Relaxed structures: Zn0.125Cd0.875Se/Cd0.375Mg0.625Se on GaSb(110)

Each layer is strained to the substrate's lattice, and an alloy is one quasirandom cell.

Bulk Cd0.375Mg0.625Se, strained in its (110) plane (6 Cd, 10 Mg and 16 Se atoms), relaxed in r2SCAN+rVV10:
32
Lattice="8.6394 0 0 0 12.218 0 0 0 8.3445" pbc="T T T"
Se 6.488 4.527 1.042
Se 2.165 4.597 1.044
Cd 4.346 6.122 1.042
Cd 8.628 6.123 1.042
Se 2.219 10.682 1.044
Se 6.414 10.662 1.043
Mg 4.325 12.196 1.043
Cd 8.628 12.161 1.044
Se 4.381 1.486 3.131
Cd 2.174 2.985 3.148
Mg 6.472 3.025 3.136
Se -0.001 7.764 3.133
Mg 2.183 9.177 3.142
Mg 6.458 9.164 3.134
Se 8.588 1.522 3.186
Se 4.322 7.698 3.187
Se 2.198 4.647 5.218
Se 6.417 4.567 5.214
Mg 4.324 6.108 5.217
Cd 8.607 6.106 5.218
Se 2.175 10.727 5.218
Se 6.479 10.708 5.209
Mg -0.001 12.154 5.217
Mg 4.334 12.182 5.213
Se 8.58 1.523 7.247
Se 4.326 7.701 7.245
Se 4.375 1.483 7.298
Cd 2.167 2.983 7.287
Mg 6.461 3.026 7.292
Se 8.636 7.767 7.299
Mg 2.184 9.174 7.293
Mg 6.459 9.178 7.288

A superlattice of the two layers (40 Cd, 20 Mg, 64 Se and 4 Zn atoms), relaxed in r2SCAN:
128
Lattice="8.6394 0 0 0 12.218 0 0 0 33.6674" pbc="T T T"
Se 6.48 4.561 0.939
Cd 4.331 6.126 1.008
Cd 8.631 6.116 1.015
Se 6.598 10.745 1.001
Se 2.046 10.765 0.961
Cd 4.328 12.169 0.996
Zn 8.636 12.19 1.012
Se 2.162 4.593 1.073
Se 0.003 1.414 3.027
Se 4.322 1.515 3.124
Cd 6.51 3.004 3.082
Cd 2.144 9.183 3.098
Cd 2.133 3.001 3.192
Se 0.004 7.618 3.192
Se 4.321 7.65 3.175
Cd 6.5 9.189 3.162
Cd 0.024 0.037 5.304
Cd 4.299 0.034 5.31
Se 6.485 4.525 5.253
Cd 0.027 6.031 5.315
Cd 4.292 6.04 5.304
Se 2.163 10.7 5.265
Se 6.481 10.749 5.305
Se 2.152 4.434 5.436
Se 4.213 1.627 7.427
Cd 6.513 2.988 7.418
Se 0.002 7.635 7.416
Se 4.323 7.667 7.411
Cd 2.146 9.184 7.428
Cd 6.5 9.191 7.441
Se 0.124 1.534 7.514
Zn 2.152 3.002 7.462
Se 2.165 4.481 9.441
Zn 0.031 0.027 9.492
Cd 4.311 0 9.524
Se 6.481 4.574 9.535
Cd 0.029 6.057 9.532
Cd 4.297 6.07 9.519
Se 2.05 10.799 9.534
Se 6.607 10.837 9.525
Se 0.007 1.427 11.526
Cd 2.141 3 11.646
Se 4.32 7.66 11.645
Cd 2.143 9.186 11.647
Cd 6.507 9.2 11.639
Se 4.325 1.513 11.693
Cd 6.511 2.995 11.651
Se 0.009 7.614 11.676
Cd 0.021 0.027 13.784
Se 6.481 4.549 13.799
Cd 0.025 6.051 13.822
Cd 4.294 6.059 13.775
Se 2.161 10.691 13.825
Se 6.48 10.733 13.813
Cd 4.3 0.028 13.873
Se 2.159 4.459 13.877
Se 0.109 1.628 15.911
Zn 2.16 3.041 15.909
Se 4.32 7.618 15.921
Se 8.633 7.643 15.934
Cd 6.469 9.171 15.946
Se 4.194 1.603 16.01
Cd 6.463 3.027 15.966
Cd 2.164 9.161 15.981
Se 2.155 4.494 17.908
Cd 0.009 0.015 18.035
Mg 4.296 0.029 18.05
Se 6.475 4.541 18.145
Cd 0.009 6.064 18.056
Cd 4.302 6.07 18.067
Se 2.211 10.731 18.121
Se 6.415 10.761 18.071
Cd 2.173 2.993 20.102
Se 8.634 7.767 20.103
Mg 6.46 9.185 20.115
Se 4.377 1.492 20.162
Se 8.583 1.542 20.216
Mg 6.464 3.016 20.202
Se 4.316 7.713 20.172
Mg 2.17 9.174 20.168
Se 6.415 4.589 22.244
Se 2.21 4.668 22.171
Mg 4.336 6.136 22.21
Cd 8.61 6.119 22.2
Se 2.161 10.73 22.23
Se 6.477 10.704 22.203
Mg 4.328 12.165 22.216
Mg 8.63 12.157 22.226
Cd 2.173 2.996 24.245
Se 4.319 7.717 24.241
Se 4.378 1.485 24.282
Se 8.583 1.528 24.253
Mg 6.467 3.024 24.291
Se 8.633 7.772 24.286
Mg 2.171 9.177 24.289
Mg 6.461 9.176 24.276
Se 6.479 4.524 26.381
Se 2.16 4.598 26.366
Cd 4.341 6.128 26.381
Cd 8.618 6.118 26.368
Se 2.213 10.685 26.379
Se 6.411 10.663 26.374
Mg 4.322 12.191 26.362
Cd 8.624 12.172 26.406
Se 4.38 1.49 28.434
Cd 2.178 3.001 28.487
Mg 6.465 3.029 28.474
Se 4.321 7.705 28.528
Se 8.634 7.77 28.451
Mg 2.175 9.17 28.464
Mg 6.46 9.17 28.468
Se 8.584 1.538 28.554
Se 6.424 4.575 30.535
Cd 8.616 6.106 30.529
Se 2.163 10.738 30.513
Se 6.478 10.717 30.526
Mg 4.329 12.17 30.498
Se 2.211 4.655 30.572
Mg 4.34 6.131 30.571
Mg 8.633 12.16 30.576
Se 4.376 1.525 32.522
Cd 2.139 2.969 32.638
Mg 6.495 2.996 32.581
Se 4.323 7.767 32.575
Se 8.638 7.769 32.607
Mg 2.152 9.199 32.582
Mg 6.489 9.2 32.607
Se 8.584 1.443 32.68
